Relaxed structures from a DFT study of these cases:
- a Ge dangling bond (backed by three O) with added H near the interface of nitrided GeO2 on Ge(001)
- a Ge dangling bond (backed by three O) near the interface of nitrided GeO2 on Ge(001)

They can include metastable forms and reference structures, such as a clean host or a free molecule. Learned potentials proposed many of the starting structures, and made any amorphous part.

A periodic cell (Ge125H5N8O56, charge -1), relaxed in r2SCAN:
194
Lattice="11.3532 0 0 0 11.3532 0 0.4159 -0.037 28.0251" pbc="T T T"
O 3.31 3.726 0.016
O 5.688 5.486 0.25
O 5.612 11.288 0.156
Ge 4.513 9.986 0.691
Ge 6.973 6.596 0.823
Ge 1.238 0.895 0.917
Ge 1.48 7.054 0.892
Ge 9.611 3.545 1.009
Ge 10.688 10.53 0.984
Ge 4.521 4.431 1.097
Ge 7.769 1.895 1.186
Ge 5.867 8.451 2.08
Ge 0.194 2.71 2.223
Ge 8.681 5.519 2.205
Ge 8.832 0.039 2.327
Ge 0.236 8.645 2.263
Ge 3.004 11.211 2.256
Ge 5.875 2.835 2.375
Ge 2.917 5.7 2.37
Ge 10.111 7.08 3.542
Ge 7.321 9.864 3.547
Ge 4.421 1.338 3.647
Ge 1.562 4.167 3.673
Ge 4.426 7.149 3.665
Ge 10.176 1.412 3.822
Ge 7.279 4.258 3.797
Ge 1.663 9.875 3.805
Ge 0.149 5.647 5.034
Ge 8.7 8.465 5.029
Ge 5.891 11.278 5.023
Ge 3.003 2.767 5.086
Ge 5.838 5.714 5.112
Ge 8.714 2.832 5.176
Ge 3.07 8.484 5.188
Ge 0.231 11.324 5.176
Ge 7.276 1.36 6.498
Ge 4.418 4.234 6.487
Ge 10.119 4.277 6.546
Ge 1.598 7.022 6.501
Ge 7.274 7.117 6.52
Ge 4.488 9.929 6.544
Ge 10.115 9.884 6.501
Ge 1.613 1.4 6.58
Ge 5.847 2.806 7.89
Ge 3.011 5.63 7.948
Ge 8.691 5.697 7.93
Ge 0.189 8.466 7.906
Ge 8.702 11.319 7.929
Ge 0.181 2.843 7.962
Ge 5.872 8.51 7.975
Ge 3.047 11.332 7.951
Ge 4.44 1.41 9.347
Ge 7.252 4.261 9.299
Ge 1.619 9.879 9.335
Ge 10.098 1.414 9.374
Ge 1.6 4.234 9.392
Ge 4.428 7.074 9.381
Ge 10.12 7.095 9.352
Ge 7.294 9.93 9.375
Ge 0.195 11.297 10.734
Ge 5.857 0.004 10.754
Ge 3.025 2.801 10.781
Ge 8.648 2.89 10.751
Ge 5.861 5.642 10.778
Ge 0.185 5.693 10.769
Ge 3.014 8.494 10.825
Ge 8.706 8.503 10.773
Ge 1.619 1.335 12.164
Ge 7.195 1.49 12.155
Ge 4.435 4.219 12.2
Ge 10.066 4.337 12.167
Ge 7.293 7.083 12.19
Ge 4.483 9.939 12.21
Ge 10.134 9.899 12.182
Ge 1.579 7.065 12.254
Ge 8.674 0.071 13.428
Ge 11.474 2.804 13.414
Ge 3.034 5.607 13.621
Ge 5.903 8.496 13.62
Ge 3.082 -0.011 13.658
Ge 5.774 2.815 13.71
Ge 8.701 5.767 13.703
Ge 11.477 8.46 13.689
Ge 10.035 1.48 14.85
Ge 1.497 4.123 14.869
Ge 7.336 10.062 14.901
Ge 7.277 4.252 15.014
Ge 4.465 7.063 15.017
Ge 1.631 9.896 14.994
Ge 4.367 1.406 15.263
Ge 9.988 7.229 15.315
Ge 11.551 0.12 16.133
Ge 0.321 5.702 16.285
Ge 8.713 2.863 16.36
Ge 6.017 5.795 16.43
Ge 2.744 8.144 16.351
Ge 2.503 2.599 16.526
O 1.723 6.728 16.546
Ge 9.029 9.306 16.497
Ge 5.955 11.297 16.5
O 7.25 7.009 16.919
N 1.206 1.364 17.168
H 9.653 3.698 17.223
N 10.414 10.383 17.163
O 4.921 10.151 17.395
Ge 7.216 1.603 17.807
O 11.527 4.781 17.83
N 2.931 3.655 18.043
O 5.379 5.262 17.995
O 5.683 2.493 18.058
O 3.128 8.255 18.065
N 8.048 9.423 18.094
Ge 7.306 7.807 18.502
Ge 4.673 3.792 18.634
O 11.153 7.909 18.698
Ge 4.518 9.048 18.704
Ge 11.071 9.662 18.741
Ge 1.534 0.678 18.815
O 1.35 10.285 18.756
Ge 1.537 4.494 18.925
O 5.697 7.851 19.134
O 3.203 0.968 19.223
N 8.176 1.156 19.355
O 8.348 6.907 19.53
Ge 8.402 10.64 19.494
O 1.852 6.065 19.631
O 8.542 4.066 19.848
O 10.013 10.194 20.045
O 0.372 1.023 20.063
Ge 0.438 7.005 20.078
O 4.146 9.751 20.239
O 1.036 3.632 20.358
O 4.775 3.801 20.384
Ge 3.902 0.064 20.559
Ge 8.857 5.643 20.59
O 7.153 10.072 20.557
Ge 8.437 2.485 20.667
O 10.582 5.915 20.749
O 5.399 0.911 20.802
O 1.022 8.252 21.145
Ge 11.634 2.324 21.216
Ge 5.367 2.541 21.463
O 9.925 2.417 21.614
O 7.08 2.73 21.795
O 2.846 0.129 21.919
O 8.017 5.734 22.122
Ge 7.178 10.009 22.308
O 8.124 8.553 22.582
O 1.169 2.147 22.723
O 8.175 0.02 22.849
O 4.192 2.519 22.777
O 5.644 7.327 22.901
Ge 1.264 8.12 22.88
H 5.783 10.049 22.877
Ge 2.772 1.482 23.046
Ge 7.364 7.063 23.073
O 2.967 7.982 23.191
H 0.461 5.986 23.322
O 11.493 6.896 23.44
O 0.578 9.574 23.567
Ge 4.303 7.204 24.05
Ge 2.383 4.84 24.345
O 4.105 5.536 24.407
Ge 8.488 0.186 24.57
O 2.973 0.649 24.552
O 7.684 6.874 24.756
O 9.224 1.744 24.899
O 9.371 10.1 25.035
Ge 11.075 9.723 25.086
O 6.896 0.012 25.331
O 2.757 3.313 25.34
O 4.732 8.19 25.464
O 1.827 6.15 25.604
H 6.968 4.141 25.696
O 10.267 5.758 25.728
O 11.685 11.255 25.715
Ge 2.051 0.074 25.917
N 7.958 4.26 25.873
Ge 8.551 5.954 25.941
O 11.265 8.366 26.157
O 2.491 9.756 26.209
O 5.148 1.977 26.306
Ge 8.88 2.774 26.304
Ge 11.676 6.645 26.256
Ge 3.529 2.588 26.696
Ge 6.416 0.878 26.782
Ge 3.838 8.815 26.831
N 2.444 1.194 27.281
O 10.283 3.289 27.254
N 7.898 1.694 27.398
O 8.253 6.958 27.365
H 10.53 10.027 27.687
O 3.176 7.505 27.804
O 0.512 6.349 28.014

A periodic cell (Ge125H5N8O56, charge -1), relaxed in r2SCAN:
194
Lattice="11.3532 0 0 0 11.3532 0 0.4159 -0.037 28.0251" pbc="T T T"
O 11.266 6.393 0.031
O 5.655 11.107 0.087
O 5.591 5.535 0.203
Ge 4.499 9.896 0.702
Ge 1.231 0.893 0.846
Ge 6.916 6.581 0.796
Ge 4.405 4.388 0.886
Ge 1.394 7.018 0.857
Ge 10.666 10.53 0.934
Ge 9.577 3.535 1.004
Ge 7.75 1.858 1.176
Ge 5.85 8.407 2.107
Ge 0.169 2.681 2.196
Ge 8.637 5.506 2.174
Ge 0.207 8.65 2.23
Ge 2.983 11.197 2.209
Ge 8.818 0.012 2.318
Ge 5.795 2.826 2.256
Ge 2.853 5.624 2.283
Ge 10.08 7.07 3.513
Ge 7.303 9.846 3.548
Ge 4.399 1.33 3.603
Ge 4.373 7.077 3.618
Ge 1.525 4.137 3.658
Ge 7.208 4.234 3.731
Ge 10.16 1.387 3.806
Ge 1.645 9.866 3.774
Ge 0.122 5.637 5.013
Ge 8.685 8.45 5.025
Ge 5.87 11.276 5.001
Ge 2.986 2.749 5.067
Ge 8.672 2.82 5.128
Ge 5.8 5.683 5.09
Ge 3.044 8.451 5.147
Ge 0.219 11.309 5.166
Ge 7.259 1.353 6.485
Ge 4.397 4.214 6.483
Ge 10.083 4.264 6.517
Ge 1.575 7.012 6.49
Ge 7.247 7.097 6.5
Ge 4.466 9.908 6.512
Ge 10.103 9.872 6.496
Ge 1.601 1.388 6.572
Ge 0.161 2.839 7.947
Ge 5.837 2.798 7.89
Ge 2.997 5.624 7.943
Ge 8.671 5.688 7.919
Ge 0.178 8.461 7.907
Ge 3.038 11.318 7.941
Ge 8.692 11.316 7.923
Ge 5.859 8.505 7.961
Ge 4.434 1.399 9.346
Ge 7.244 4.257 9.306
Ge 10.104 7.09 9.346
Ge 1.611 9.877 9.34
Ge 10.091 1.412 9.377
Ge 1.584 4.232 9.389
Ge 4.419 7.072 9.38
Ge 7.285 9.927 9.373
Ge 0.196 11.305 10.748
Ge 5.859 0.008 10.764
Ge 3.023 2.802 10.782
Ge 8.649 2.893 10.762
Ge 5.859 5.648 10.79
Ge 0.174 5.698 10.771
Ge 3.014 8.499 10.833
Ge 8.705 8.506 10.78
Ge 1.627 1.344 12.185
Ge 7.198 1.497 12.174
Ge 4.432 4.223 12.214
Ge 10.07 4.342 12.185
Ge 7.295 7.092 12.209
Ge 4.487 9.945 12.225
Ge 10.136 9.905 12.201
Ge 1.57 7.074 12.259
Ge 11.493 2.825 13.44
Ge 8.679 0.079 13.454
Ge 3.021 5.619 13.627
Ge 5.908 8.508 13.644
Ge 3.1 0.003 13.685
Ge 5.784 2.832 13.738
Ge 8.712 5.779 13.726
Ge 11.497 8.479 13.719
Ge 10.058 1.492 14.865
Ge 1.51 4.143 14.913
Ge 7.339 10.077 14.935
Ge 4.448 7.072 15.021
Ge 1.659 9.914 15.039
Ge 7.288 4.275 15.052
Ge 4.388 1.42 15.303
Ge 10.013 7.239 15.343
Ge 11.584 0.154 16.168
Ge 0.359 5.733 16.345
Ge 8.744 2.878 16.375
Ge 5.994 5.827 16.445
Ge 2.789 8.174 16.424
Ge 9.05 9.32 16.514
Ge 2.535 2.628 16.577
O 1.765 6.754 16.602
Ge 5.978 11.318 16.561
O 7.116 7.16 16.88
N 1.23 1.4 17.218
H 9.7 3.722 17.214
N 10.438 10.401 17.169
O 4.974 10.154 17.46
Ge 7.272 1.624 17.849
O 11.571 4.816 17.892
O 5.765 2.578 18.029
O 5.386 5.324 18.033
N 2.979 3.677 18.099
O 3.2 8.265 18.135
N 8.093 9.438 18.12
Ge 7.285 7.848 18.506
Ge 4.733 3.825 18.681
O 11.19 7.915 18.668
Ge 11.128 9.672 18.73
O 1.404 10.293 18.693
Ge 1.63 0.678 18.843
Ge 4.536 9.127 18.823
Ge 1.579 4.503 18.988
O 3.314 0.948 19.178
O 8.357 6.775 19.327
O 5.74 7.948 19.277
N 8.271 1.162 19.372
Ge 8.476 10.651 19.508
O 1.875 6.078 19.71
O 8.723 4.046 19.862
O 10.09 10.204 20.048
Ge 0.462 7.048 20.08
O 0.559 0.973 20.18
O 4.135 9.866 20.34
O 1.052 3.644 20.407
O 4.895 3.821 20.423
Ge 8.883 5.666 20.54
O 7.254 10.046 20.586
Ge 3.97 0.214 20.653
Ge 8.611 2.472 20.694
O 5.534 0.979 20.762
O 10.563 6.072 20.834
O 1.051 8.383 21.044
Ge 0.459 2.281 21.327
Ge 5.543 2.575 21.511
O 10.075 2.345 21.657
O 7.263 2.751 21.812
O 2.967 0.551 21.984
O 7.927 5.789 22.006
Ge 7.229 10.037 22.329
O 8.119 8.558 22.717
O 8.288 0.003 22.849
O 5.577 7.425 22.767
Ge 1.379 8.329 22.758
O 1.311 2.284 22.855
O 4.532 2.595 22.924
H 5.829 10.147 22.874
Ge 7.277 7.065 23.015
O 3.057 8.633 23.16
O 0.891 6.758 23.302
Ge 2.986 1.762 23.399
H 1.463 4.184 23.375
O 11.672 9.534 23.436
O 3.575 5.889 23.901
Ge 4.213 7.505 23.861
Ge 1.87 5.458 24.032
O 3.092 0.343 24.501
Ge 8.527 0.18 24.574
O 7.36 6.646 24.686
O 9.246 1.747 24.896
O 2.923 2.922 24.92
Ge 11.052 9.698 25.054
O 9.357 10.094 25.14
O 6.909 -0.01 25.266
O 4.689 8.111 25.452
O 10.062 5.873 25.571
H 6.891 4.004 25.68
O 1.492 5.711 25.73
O 0.382 11.198 25.658
Ge 2.109 -0.019 25.877
Ge 8.35 5.905 25.9
N 7.846 4.182 25.962
O 11.354 8.317 26.074
Ge 8.859 2.734 26.315
Ge 11.468 6.582 26.313
O 2.456 9.685 26.346
O 5.215 1.916 26.379
Ge 3.544 2.488 26.49
Ge 6.457 0.768 26.768
Ge 3.805 8.697 26.858
N 2.425 1.19 27.204
O 10.238 3.351 27.239
O 8.138 6.957 27.301
N 7.957 1.563 27.386
O 3.702 3.82 27.63
O 3.019 7.325 27.636
H 10.496 10.022 27.643

A periodic cell (Ge125H5N8O56, charge -1), relaxed in r2SCAN:
194
Lattice="11.3532 0 0 0 11.3532 0 0.4159 -0.037 28.0251" pbc="T T T"
O 0.091 6.372 0.036
O 3.324 3.718 0.063
O 5.575 11.336 0.156
O 5.699 5.494 0.252
Ge 4.517 9.993 0.685
Ge 6.992 6.597 0.826
Ge 1.235 0.9 0.931
Ge 1.49 7.087 0.918
Ge 9.612 3.564 1.015
Ge 10.683 10.546 0.984
Ge 4.545 4.446 1.129
Ge 7.775 1.912 1.189
Ge 5.886 8.467 2.072
Ge 0.199 2.725 2.225
Ge 8.684 5.525 2.227
Ge 8.837 0.057 2.334
Ge 0.227 8.666 2.274
Ge 3.009 11.213 2.256
Ge 5.89 2.842 2.396
Ge 2.932 5.721 2.383
Ge 4.425 1.342 3.65
Ge 10.115 7.089 3.553
Ge 7.33 9.876 3.551
Ge 1.57 4.18 3.674
Ge 4.444 7.17 3.669
Ge 10.182 1.429 3.828
Ge 7.287 4.266 3.818
Ge 1.667 9.887 3.811
Ge 0.157 5.655 5.039
Ge 8.705 8.476 5.036
Ge 5.896 11.284 5.026
Ge 3.01 2.775 5.087
Ge 5.843 5.726 5.121
Ge 8.723 2.84 5.19
Ge 3.077 8.495 5.191
Ge 0.235 11.336 5.18
Ge 7.281 1.364 6.502
Ge 4.424 4.24 6.489
Ge 1.608 7.028 6.503
Ge 7.283 7.125 6.527
Ge 4.495 9.938 6.547
Ge 10.123 9.892 6.505
Ge 1.621 1.408 6.582
Ge 10.13 4.286 6.554
Ge 5.852 2.81 7.891
Ge 8.7 5.703 7.935
Ge 0.197 8.47 7.907
Ge 8.707 11.322 7.932
Ge 0.189 2.847 7.965
Ge 3.018 5.633 7.951
Ge 5.876 8.515 7.977
Ge 3.054 11.338 7.953
Ge 4.447 1.413 9.349
Ge 7.26 4.263 9.298
Ge 1.629 9.88 9.335
Ge 10.105 1.416 9.374
Ge 1.608 4.235 9.393
Ge 4.435 7.076 9.382
Ge 10.132 7.098 9.356
Ge 7.3 9.931 9.375
Ge 8.655 2.89 10.749
Ge 0.201 11.295 10.731
Ge 5.864 0.004 10.753
Ge 3.031 2.802 10.782
Ge 5.868 5.643 10.777
Ge 0.196 5.69 10.771
Ge 3.021 8.493 10.827
Ge 8.711 8.502 10.771
Ge 1.625 1.331 12.16
Ge 7.205 1.486 12.151
Ge 4.442 4.22 12.197
Ge 10.075 4.332 12.167
Ge 7.303 7.078 12.188
Ge 4.491 9.938 12.209
Ge 10.141 9.896 12.178
Ge 1.591 7.059 12.257
Ge 8.684 0.069 13.425
Ge 11.477 2.793 13.412
Ge 3.047 5.602 13.629
Ge 5.915 8.494 13.616
Ge 3.086 -0.014 13.654
Ge 5.78 2.811 13.697
Ge 8.711 5.761 13.701
Ge 11.475 8.447 13.68
Ge 10.044 1.468 14.857
Ge 1.499 4.113 14.863
Ge 7.354 10.054 14.896
Ge 7.288 4.239 15.002
Ge 4.488 7.062 15.023
Ge 1.629 9.883 14.972
Ge 4.375 1.409 15.248
Ge 9.993 7.221 15.32
Ge 11.559 0.096 16.133
Ge 0.319 5.681 16.288
Ge 2.733 8.131 16.324
Ge 8.709 2.847 16.362
Ge 6.047 5.784 16.426
Ge 2.507 2.59 16.518
O 1.737 6.696 16.501
Ge 9.044 9.301 16.504
Ge 5.957 11.292 16.474
O 7.33 6.937 16.941
N 1.242 1.326 17.144
H 9.645 3.684 17.227
N 10.429 10.369 17.176
O 4.884 10.162 17.344
Ge 7.203 1.587 17.803
O 11.528 4.742 17.819
O 5.658 2.46 18.045
N 2.922 3.64 18.037
O 5.384 5.233 17.97
O 3.09 8.268 18.037
N 8.041 9.414 18.087
Ge 7.319 7.789 18.499
Ge 4.664 3.776 18.616
Ge 4.507 9.038 18.644
O 11.141 7.883 18.677
Ge 1.502 0.677 18.817
Ge 11.081 9.634 18.766
O 1.351 10.282 18.786
Ge 1.53 4.482 18.935
O 5.672 7.818 19.023
O 3.131 1 19.34
N 8.151 1.146 19.356
Ge 8.402 10.629 19.494
O 1.844 6.058 19.611
O 8.286 6.949 19.642
O 8.489 4.073 19.848
O 11.592 1.078 19.942
O 10.003 10.177 20.048
Ge 0.445 7.02 20.097
O 4.189 9.724 20.192
O 1.067 3.606 20.376
O 4.785 3.806 20.361
Ge 3.901 0.01 20.574
Ge 8.859 5.633 20.606
O 7.167 10.048 20.57
Ge 8.4 2.486 20.663
O 10.584 5.881 20.726
O 5.386 0.894 20.783
Ge 11.588 2.309 21.178
O 0.947 8.258 21.173
Ge 5.331 2.525 21.434
O 9.889 2.441 21.606
O 7.041 2.714 21.796
O 2.951 -0.029 22.011
O 8.066 5.718 22.171
Ge 7.204 9.998 22.319
O 1.106 1.92 22.644
O 8.154 8.55 22.626
O 4.112 2.516 22.715
O 8.202 0.005 22.87
O 5.66 7.322 22.854
H 5.809 10.046 22.887
Ge 2.745 1.407 22.983
Ge 1.144 7.809 22.975
H 1.01 5.405 23.098
Ge 7.372 7.058 23.072
O 2.979 8.195 23.191
O 1.452 4.574 23.368
O 0.464 9.45 23.541
Ge 4.273 7.363 23.948
O 4.055 5.643 24.298
Ge 8.493 0.175 24.591
O 2.951 0.836 24.608
Ge 2.498 4.969 24.698
O 7.623 6.869 24.773
O 9.233 1.736 24.911
Ge 11.066 9.72 25.053
O 9.352 10.109 25.138
O 6.88 0.043 25.33
O 2.75 3.435 25.48
H 7.026 4.143 25.525
O 4.769 8.136 25.485
O 10.276 5.87 25.624
O 1.784 6.241 25.673
O 11.689 11.253 25.7
N 7.986 4.263 25.819
Ge 2.044 0.09 25.896
Ge 8.549 5.962 25.914
O 11.292 8.431 26.242
O 2.556 9.794 26.155
O 5.143 2.014 26.294
Ge 8.889 2.782 26.294
Ge 11.611 6.718 26.348
Ge 6.414 0.905 26.78
Ge 3.539 2.567 26.763
Ge 3.862 8.826 26.809
O 10.267 3.36 27.249
N 2.423 1.204 27.283
N 7.892 1.726 27.401
O 8.319 6.917 27.381
H 10.523 10.066 27.683
O 3.138 7.537 27.78

A periodic cell (Ge125H5N8O56, charge +1), relaxed in r2SCAN:
194
Lattice="11.3532 0 0 0 11.3532 0 0.4159 -0.037 28.0251" pbc="T T T"
O 5.532 0.019 0.152
O 5.687 5.444 0.158
O 0.134 6.196 0.243
Ge 1.189 0.932 0.849
Ge 6.96 6.517 0.822
Ge 4.515 10.04 0.783
Ge 10.655 10.588 0.946
Ge 4.478 4.375 0.959
Ge 9.55 3.584 1.054
Ge 1.521 7.083 1.086
Ge 7.71 1.932 1.19
Ge 5.897 8.453 2.063
Ge 0.169 2.734 2.196
Ge 2.951 11.273 2.243
Ge 8.802 0.066 2.305
Ge 8.632 5.517 2.287
Ge 0.155 8.692 2.272
Ge 5.812 2.844 2.366
Ge 2.982 5.648 2.382
Ge 7.323 9.877 3.548
Ge 10.068 7.104 3.57
Ge 4.379 1.355 3.658
Ge 1.542 4.169 3.667
Ge 4.452 7.144 3.66
Ge 10.149 1.437 3.805
Ge 7.203 4.257 3.827
Ge 1.612 9.92 3.789
Ge 0.135 5.661 5.026
Ge 5.864 11.282 5.01
Ge 2.973 2.779 5.1
Ge 3.04 8.495 5.141
Ge 8.675 8.486 5.058
Ge 0.193 0 5.18
Ge 8.678 2.835 5.171
Ge 5.816 5.73 5.154
Ge 7.253 1.356 6.495
Ge 4.389 4.241 6.501
Ge 10.096 4.285 6.531
Ge 1.585 7.035 6.487
Ge 7.261 7.128 6.544
Ge 4.461 9.926 6.522
Ge 10.1 9.899 6.513
Ge 1.587 1.409 6.588
Ge 5.828 2.806 7.887
Ge 2.986 5.641 7.948
Ge 8.684 5.7 7.934
Ge 0.178 8.471 7.902
Ge 3.028 11.329 7.941
Ge 8.679 11.324 7.933
Ge 0.154 2.852 7.959
Ge 5.844 8.518 7.974
Ge 4.426 1.405 9.34
Ge 7.242 4.256 9.293
Ge 1.609 9.876 9.334
Ge 10.08 1.417 9.373
Ge 1.578 4.239 9.387
Ge 4.41 7.074 9.379
Ge 10.115 7.096 9.352
Ge 7.274 9.931 9.373
Ge 0.181 11.296 10.725
Ge 5.844 0.003 10.752
Ge 3.009 2.8 10.767
Ge 8.633 2.886 10.751
Ge 5.85 5.639 10.765
Ge 0.174 5.69 10.773
Ge 3.002 8.489 10.826
Ge 8.692 8.502 10.764
Ge 1.609 1.331 12.152
Ge 7.188 1.48 12.157
Ge 4.428 4.212 12.183
Ge 10.057 4.326 12.166
Ge 7.283 7.077 12.177
Ge 4.477 9.931 12.204
Ge 10.122 9.897 12.175
Ge 1.572 7.058 12.256
Ge 8.666 0.061 13.435
Ge 11.464 2.789 13.411
Ge 3.038 5.596 13.614
Ge 5.899 8.487 13.613
Ge 3.071 11.33 13.64
Ge 5.764 2.809 13.696
Ge 8.69 5.759 13.686
Ge 11.467 8.458 13.679
Ge 10.037 1.458 14.861
Ge 1.51 4.095 14.853
Ge 7.345 10.033 14.909
Ge 7.275 4.242 14.995
Ge 4.471 7.051 15.014
Ge 1.63 9.884 14.983
Ge 4.373 1.377 15.237
Ge 9.987 7.209 15.295
Ge 11.553 0.088 16.147
Ge 0.328 5.688 16.243
Ge 8.718 2.866 16.346
Ge 2.743 8.132 16.339
Ge 6.033 5.786 16.42
Ge 2.514 2.549 16.5
Ge 9.04 9.27 16.512
Ge 5.961 11.283 16.489
O 1.695 6.742 16.565
O 7.282 6.971 16.954
N 1.211 1.331 17.182
H 9.647 3.707 17.214
N 10.44 10.328 17.189
O 4.919 10.204 17.455
Ge 7.226 1.594 17.775
O 11.519 4.775 17.794
N 2.95 3.625 17.997
O 5.395 5.246 17.984
O 5.685 2.449 18.091
O 3.131 8.256 18.054
N 8.058 9.397 18.116
Ge 7.304 7.787 18.521
Ge 4.683 3.776 18.602
Ge 4.513 9.047 18.707
Ge 1.524 0.664 18.836
Ge 1.552 4.462 18.845
Ge 11.086 9.637 18.782
O 1.363 10.265 18.833
O 11.18 7.889 18.851
O 5.696 7.858 19.151
O 3.18 0.986 19.284
N 8.181 1.141 19.336
Ge 8.419 10.63 19.488
O 1.883 6.01 19.588
O 8.303 6.932 19.641
O 8.49 4.054 19.825
O 0.366 0.994 20.102
Ge 0.469 6.882 20.136
O 10.018 10.189 20.071
O 1.006 3.616 20.27
O 4.127 9.724 20.261
O 4.789 3.807 20.356
Ge 3.883 0.035 20.578
Ge 8.426 2.466 20.637
Ge 8.848 5.601 20.584
O 7.192 10.113 20.611
O 10.565 5.848 20.819
O 5.377 0.879 20.86
Ge 11.611 2.353 21.175
Ge 5.363 2.54 21.423
O 1.107 7.875 21.423
O 9.908 2.454 21.604
O 7.078 2.7 21.794
O 2.838 0.113 21.964
O 8.045 5.679 22.166
Ge 7.274 10.018 22.343
O 8.202 8.531 22.584
O 1.183 2.261 22.682
O 4.171 2.595 22.736
O 5.693 7.351 22.946
Ge 2.763 1.543 22.969
Ge 7.421 7.06 23.032
Ge 1.495 7.411 23.042
H 5.899 10.063 22.959
O 8.334 11.289 22.981
O 1.58 5.627 23.263
O 3.032 8.092 23.521
O 11.52 8.156 23.936
Ge 4.469 7.338 24.19
O 4.199 5.629 24.518
O 2.965 0.874 24.566
H 7.626 3.974 24.57
Ge 8.601 -0.014 24.71
Ge 2.553 5.085 24.66
O 7.694 6.864 24.748
H 10.675 5.344 24.953
O 9.449 1.466 25.134
Ge 11.075 9.337 25.142
O 0.473 10.919 25.126
O 2.607 3.43 25.196
O 9.395 9.829 25.164
N 8.257 4.116 25.351
O 6.984 11.294 25.432
O 10.354 5.936 25.651
O 4.892 8.15 25.685
Ge 2.039 0.006 25.764
O 1.794 6.15 25.823
Ge 8.455 5.81 25.857
O 5.019 1.87 26.129
O 2.638 9.763 26.095
Ge 8.902 2.694 26.281
Ge 3.427 2.528 26.529
Ge 11.743 6.694 26.631
O 11.325 8.375 26.614
Ge 6.353 0.915 26.755
Ge 3.869 8.848 26.955
N 2.225 1.23 27.111
O 10.14 3.496 27.255
N 7.721 1.905 27.397
O 8.432 6.609 27.382
H 10.491 10.303 27.589
O 3.714 3.718 27.787
O 2.962 7.569 27.76
